Relaxed structures: Fdd2 Ag2O3(010) on I-42m Cu2ZnGeSe4(103)

3 cells of Ag2O3(010) on 1 of Cu2ZnGeSe4(103), with [10-1] along [010]; the film is strained by +3.1% and −4.9% in the plane and +0.9% along its normal. The learned potential PET-MAD placed the film on the substrate, for up to three pairs of terminations. DFT then relaxed up to 6 Å on each side of the interface, with the rest of the substrate held and the rest of the film rigid, and the same atoms of each slab alone.

The interface (42 Ag, 16 Cu, 8 Ge, 63 O, 32 Se and 8 Zn atoms), relaxed in r2SCAN+rVV10:
169
Lattice="5.5615 0 0 -2.7807 10.0298 0 0 0 60.48" pbc="T T F"
Se -1.398 7.352 6.8
Se 4.109 3.466 7.327
Ge 3.246 5.54 7.797
Se 1.566 9.774 8.237
Cu 3.143 1.734 8.538
Zn 0.065 7.905 8.685
Se 1.338 5.754 9.147
Cu -0.227 3.874 9.355
Se 1.285 2.026 9.882
Ge -0.005 0.026 10.251
Se -1.397 8.147 10.704
Cu 2.772 6.23 11.017
Se 4.172 4.327 11.415
Zn 2.772 2.33 11.809
Se 4.198 0.357 12.228
Cu 0 8.506 12.589
Se 1.363 6.581 12.921
Ge 0 4.648 13.361
Se 1.363 2.714 13.801
Cu 0 0.789 14.133
Se -1.364 8.938 14.495
Zn 2.781 6.96 14.905
Se -1.363 4.983 15.315
Cu 2.781 3.102 15.677
Se 4.144 1.177 16.009
Ge 0 9.273 16.449
Se 1.363 7.34 16.889
Cu 0 5.415 17.221
Se 1.417 3.534 17.582
Zn 0 1.556 17.992
Se -1.364 9.608 18.403
Cu 2.781 7.728 18.764
Se -1.417 5.802 19.096
Ge 2.781 3.869 19.536
Se 4.144 1.936 19.976
Cu 2.781 0.011 20.308
Se 1.417 8.16 20.669
Zn 0 6.182 21.08
Se 1.417 4.204 21.49
Cu 0 2.324 21.852
Se 1.363 0.399 22.183
Ge 2.781 8.495 22.624
Se -1.417 6.562 23.064
Cu 2.781 4.637 23.396
Se 4.198 2.756 23.757
Zn 2.781 0.778 24.167
Se 1.417 8.83 24.578
Cu 0 6.95 24.939
Se 1.363 5.024 25.271
Ge -0.01 3.094 25.736
Se 1.386 1.18 26.181
Cu 2.715 9.332 26.516
Se -1.449 7.39 26.745
Zn 2.875 5.301 27.207
Se 4.359 3.456 27.753
Cu 2.845 1.602 28.029
Se 1.356 9.685 28.406
Ge -0.044 7.805 28.635
Se 1.342 5.82 29.141
Se 1.908 2.208 30.131
Se -1.676 8.342 30.29
Cu 0.717 4.211 30.674
Zn 0.317 0.785 31.123
Cu 2.22 6.822 31.06
O 4.237 0.269 31.932
O -0.412 3.497 31.928
O 0.504 6.786 32.023
Ag 3.153 1.961 32.361
Ag -0.48 8.515 32.44
Ag 4.003 5.105 32.485
O 1.251 0.202 32.831
O 2.991 6.868 32.781
O 2.208 3.644 32.862
Ag 0.497 2.915 33.666
Ag 2.323 9.582 33.673
Ag 1.378 6.18 33.762
O 4.243 2.054 34.143
O 0.572 8.716 34.206
O -0.334 5.332 34.308
O 1.493 2.05 35.224
O -2.219 8.726 35.212
O 2.454 5.376 35.276
Ag 3.285 2.868 35.731
Ag -0.424 9.567 35.738
Ag -1.313 6.21 35.791
O 4.075 0.231 36.366
O -0.559 3.557 36.366
O 0.399 6.925 36.409
Ag 2.268 8.656 36.949
Ag 0.417 1.968 36.952
Ag 1.363 5.315 36.98
O 1.483 0.262 37.406
O 2.41 3.605 37.406
O 3.337 6.948 37.406
O 4.726 1.934 38.562
O 0.091 5.277 38.562
O 1.018 8.62 38.562
Ag 2.774 0.333 38.987
Ag 3.701 3.676 38.987
Ag -0.934 7.019 38.987
O 1.808 1.936 39.598
O 2.735 5.279 39.598
O -1.899 8.623 39.598
Ag 0.08 1.223 40.225
Ag 1.007 4.566 40.225
Ag 1.934 7.909 40.225
O 3.839 0.357 40.696
O -0.796 3.701 40.696
O 0.131 7.044 40.696
O 1.056 0.359 41.778
O 1.983 3.702 41.778
O 2.91 7.045 41.778
Ag 2.859 1.222 42.25
Ag 3.786 4.566 42.25
Ag -0.849 7.909 42.25
O 4.589 1.935 42.876
O -0.046 5.279 42.876
O 0.881 8.622 42.876
Ag -0.011 0.329 43.487
Ag 0.915 3.672 43.487
Ag 1.842 7.015 43.487
O 1.946 1.933 43.914
O 2.873 5.277 43.914
O -1.761 8.62 43.914
O 4.262 0.262 45.069
O -0.372 3.606 45.069
O 0.555 6.949 45.069
Ag 3.237 2.005 45.494
Ag -1.397 5.348 45.494
Ag -0.47 8.691 45.494
O 1.345 0.265 46.106
O 2.272 3.608 46.106
O 3.199 6.951 46.106
Ag 0.543 2.894 46.732
Ag 1.47 6.238 46.732
Ag 2.397 9.581 46.732
O 4.302 2.029 47.204
O -0.333 5.372 47.204
O 0.594 8.716 47.204
O 1.52 2.03 48.285
O 2.447 5.374 48.285
O -2.188 8.717 48.285
Ag 3.303 2.902 48.761
Ag -1.331 6.245 48.761
Ag -0.404 9.589 48.761
O 4.113 0.242 49.362
O -0.521 3.585 49.362
O 0.405 6.928 49.362
Ag 0.425 1.968 49.983
Ag 1.351 5.312 49.983
Ag 2.278 8.655 49.983
O 1.497 0.264 50.464
O 2.424 3.607 50.464
O 3.351 6.95 50.464
O 4.692 1.84 51.504
O 0.058 5.184 51.504
O 0.985 8.527 51.504
Ag 2.803 0.206 52.079
Ag 3.73 3.55 52.079
Ag -0.904 6.893 52.079
O 1.811 1.801 52.906
O 2.738 5.144 52.906
O -1.897 8.488 52.906
Ag 0.095 0.873 53.193
Ag 1.022 4.216 53.193
Ag 1.949 7.56 53.193
O -0.645 3.283 53.653
O 0.282 6.626 53.653
O 1.209 9.969 53.653

The strained slab of Fdd2 Ag2O3(010) alone (42 Ag and 63 O atoms), relaxed in r2SCAN+rVV10:
105
Lattice="5.5615 0 0 -2.7807 10.0298 0 0 0 35.84" pbc="T T F"
O -0.721 3.365 7.198
O 0.285 6.752 7.16
O 0.942 9.88 7.247
Ag 3.975 5.056 7.639
Ag -0.738 8.378 7.56
O 1.052 0.049 7.734
Ag 2.892 1.596 7.705
O 3.127 6.833 7.843
O 2.098 3.381 7.93
Ag 0.357 2.778 8.731
Ag 1.368 6.2 8.713
Ag 2.199 9.428 8.743
O 4.221 1.904 9.34
O -0.329 5.315 9.342
O 0.571 8.558 9.453
O 1.452 2.016 10.296
O 2.423 5.404 10.287
O -2.219 8.73 10.301
Ag 3.244 2.838 10.828
Ag -1.349 6.202 10.838
Ag -0.421 9.524 10.864
O 4.056 0.218 11.508
O -0.603 3.541 11.456
O 0.348 6.893 11.509
Ag 0.386 1.948 12.024
Ag 1.336 5.299 12.026
Ag 2.265 8.647 12.032
O 1.46 0.255 12.482
O 2.386 3.599 12.482
O 3.313 6.942 12.482
O 4.702 1.928 13.638
O 0.068 5.271 13.638
O 0.995 8.614 13.638
Ag 2.751 0.326 14.063
Ag 3.677 3.67 14.063
Ag -0.957 7.013 14.063
O 1.785 1.93 14.675
O 2.712 5.273 14.675
O -1.923 8.616 14.675
Ag 0.056 1.216 15.301
Ag 0.983 4.56 15.301
Ag 1.91 7.903 15.301
O 3.815 0.351 15.772
O -0.819 3.694 15.772
O 0.107 7.038 15.772
O 1.033 0.352 16.854
O 1.96 3.696 16.854
O 2.887 7.039 16.854
Ag 2.835 1.216 17.326
Ag 3.762 4.559 17.326
Ag -0.872 7.903 17.326
O 4.565 1.929 17.953
O -0.069 5.272 17.953
O 0.858 8.615 17.953
Ag -0.035 0.322 18.563
Ag 0.892 3.666 18.563
Ag 1.819 7.009 18.563
O 1.923 1.927 18.99
O 2.85 5.27 18.99
O -1.785 8.614 18.99
O 4.239 0.256 20.145
O -0.396 3.599 20.145
O 0.531 6.942 20.145
Ag 3.214 1.998 20.571
Ag -1.421 5.341 20.571
Ag -0.494 8.685 20.571
O 1.321 0.258 21.182
O 2.248 3.601 21.182
O 3.175 6.945 21.182
Ag 0.52 2.888 21.808
Ag 1.447 6.231 21.808
Ag 2.374 9.575 21.808
O 4.279 2.023 22.28
O -0.356 5.366 22.28
O 0.571 8.709 22.28
O 1.496 2.024 23.361
O 2.423 5.367 23.361
O -2.211 8.71 23.361
Ag 3.28 2.896 23.837
Ag -1.355 6.239 23.837
Ag -0.428 9.582 23.837
O 4.09 0.235 24.438
O -0.545 3.578 24.438
O 0.382 6.922 24.438
Ag 0.401 1.962 25.059
Ag 1.328 5.305 25.059
Ag 2.255 8.649 25.059
O 1.474 0.257 25.54
O 2.401 3.6 25.54
O 3.327 6.944 25.54
O 4.669 1.834 26.58
O 0.034 5.177 26.58
O 0.961 8.521 26.58
Ag 2.78 0.2 27.155
Ag 3.707 3.543 27.155
Ag -0.928 6.886 27.155
O 1.787 1.795 27.983
O 2.714 5.138 27.983
O -1.92 8.481 27.983
Ag 0.072 0.867 28.269
Ag 0.999 4.21 28.269
Ag 1.926 7.553 28.269
O -0.668 3.276 28.729
O 0.259 6.62 28.729
O 1.186 9.963 28.729

The interface (42 Ag, 16 Cu, 8 Ge, 63 O, 32 Se and 8 Zn atoms), relaxed in r2SCAN+rVV10:
169
Lattice="5.5615 0 0 -2.7807 10.0298 0 0 0 60.48" pbc="T T F"
Se 1.697 5.04 6.978
Se 1.599 1.131 7.359
Cu 0.117 6.474 7.627
Zn 0.501 3.104 7.958
Se -1.55 7.571 8.622
Cu -2.479 9.873 8.687
Ge 2.862 5.474 9.013
Se 4.11 3.45 9.412
Cu 2.451 1.578 9.526
Se 1.324 9.819 10.177
Zn 0.03 7.756 10.529
Se 1.413 5.755 10.937
Cu -0.017 3.857 11.272
Se 1.37 1.951 11.643
Ge 0 0.022 12.076
Se -1.417 8.118 12.516
Cu 2.781 6.193 12.848
Se 4.198 4.312 13.209
Zn 2.781 2.335 13.62
Se 4.198 0.357 14.03
Cu 0 8.506 14.392
Se 1.363 6.581 14.723
Ge 0 4.648 15.163
Se 1.363 2.714 15.604
Cu 0 0.789 15.935
Se -1.364 8.938 16.297
Zn 2.781 6.96 16.707
Se -1.363 4.983 17.118
Cu 2.781 3.102 17.479
Se 4.144 1.177 17.811
Ge 0 9.273 18.251
Se 1.363 7.34 18.691
Cu 0 5.415 19.023
Se 1.417 3.534 19.384
Zn 0 1.556 19.795
Se -1.364 9.608 20.205
Cu 2.781 7.728 20.567
Se -1.417 5.802 20.898
Ge 2.781 3.869 21.338
Se 4.144 1.936 21.779
Cu 2.781 0.011 22.11
Se 1.417 8.16 22.472
Zn 0 6.182 22.882
Se 1.417 4.204 23.292
Cu 0 2.324 23.654
Se 1.363 0.399 23.986
Ge 2.781 8.495 24.426
Se -1.417 6.562 24.866
Cu 2.781 4.637 25.198
Se 4.199 2.733 25.559
Zn 2.77 0.785 26.038
Se 1.386 8.802 26.363
Cu -0.152 6.995 26.843
Se 1.255 5.05 26.954
Ge 0.005 3.056 27.548
Se 1.444 1.217 28.138
Cu 2.868 9.309 28.142
Zn 3.125 5.319 28.472
Se -1.398 7.44 28.789
Se 4.136 3.373 29.374
Se 1.244 9.9 29.837
Cu 2.227 1.224 30.629
Se 1.479 5.809 30.624
Ge 0.364 7.96 30.894
O 0.226 5.096 31.647
O 0.695 1.682 31.678
O -1.183 8.129 31.773
Ag 4.386 3.282 32.088
Ag 2.408 10.005 32.136
O 3.13 1.472 32.277
Ag 3.373 6.338 32.306
O 1.332 8.228 32.468
O 2.592 4.612 32.912
Ag 1.643 2.24 33.423
Ag 0.852 5.417 33.649
Ag -0.309 8.905 33.562
O -0.099 3.068 34.001
O -0.954 6.358 33.996
O -2.083 9.81 33.963
O 2.7 2.991 35.028
O 0.799 9.816 35.039
O 1.852 6.437 35.113
Ag 4.515 2.236 35.553
Ag 3.63 5.587 35.591
Ag 2.592 8.978 35.551
O -1.228 8.281 36.133
O 0.66 1.538 36.204
O -0.207 4.882 36.194
Ag 1.647 3.135 36.767
Ag 0.737 6.495 36.803
Ag -0.243 9.862 36.771
O 3.629 1.523 37.224
O 2.702 4.866 37.224
O 1.775 8.21 37.224
O 0.383 3.194 38.38
O -0.543 6.537 38.38
O -1.47 9.88 38.38
Ag 4.92 1.452 38.805
Ag 3.993 4.795 38.805
Ag 3.066 8.138 38.805
O 3.028 3.192 39.417
O 2.101 6.535 39.417
O 1.174 9.878 39.417
Ag 2.226 0.562 40.043
Ag 1.299 3.905 40.043
Ag 0.372 7.248 40.043
O 0.423 1.427 40.514
O -0.504 4.771 40.514
O -1.431 8.114 40.514
O 3.203 1.426 41.596
O 2.276 4.769 41.596
O 1.349 8.113 41.596
Ag 5.005 0.562 42.068
Ag 4.078 3.906 42.068
Ag 3.151 7.249 42.068
O 0.246 3.193 42.695
O -0.68 6.536 42.695
O -1.607 9.879 42.695
Ag 2.135 1.456 43.305
Ag 1.208 4.799 43.305
Ag 0.281 8.143 43.305
O 3.166 3.195 43.732
O 2.239 6.538 43.732
O 1.312 9.881 43.732
O 0.847 1.522 44.887
O -0.08 4.866 44.887
O -1.007 8.209 44.887
Ag 4.457 3.124 45.313
Ag 3.53 6.467 45.313
Ag 2.603 9.81 45.313
O 3.491 1.52 45.924
O 2.564 4.864 45.924
O 1.637 8.207 45.924
Ag 1.762 2.233 46.551
Ag 0.836 5.577 46.551
Ag -0.091 8.92 46.551
O -0.04 3.099 47.022
O -0.967 6.442 47.022
O -1.894 9.786 47.022
O 2.739 3.098 48.103
O 1.812 6.441 48.103
O 0.885 9.784 48.103
Ag 4.523 2.226 48.579
Ag 3.596 5.569 48.579
Ag 2.669 8.912 48.579
O 0.698 1.543 49.18
O -0.229 4.886 49.18
O -1.156 8.23 49.18
Ag 1.644 3.16 49.801
Ag 0.717 6.503 49.801
Ag -0.21 9.846 49.801
O 3.643 1.521 50.282
O 2.716 4.864 50.282
O 1.789 8.208 50.282
O 0.35 3.288 51.322
O -0.577 6.631 51.322
O -1.504 9.974 51.322
Ag 4.95 1.578 51.898
Ag 4.023 4.922 51.898
Ag 3.096 8.265 51.898
O 3.03 3.327 52.725
O 2.103 6.67 52.725
O 1.176 10.013 52.725
Ag 2.241 0.912 53.011
Ag 1.315 4.255 53.011
Ag 0.388 7.598 53.011
O 0.575 1.845 53.471
O -0.352 5.189 53.471
O -1.279 8.532 53.471
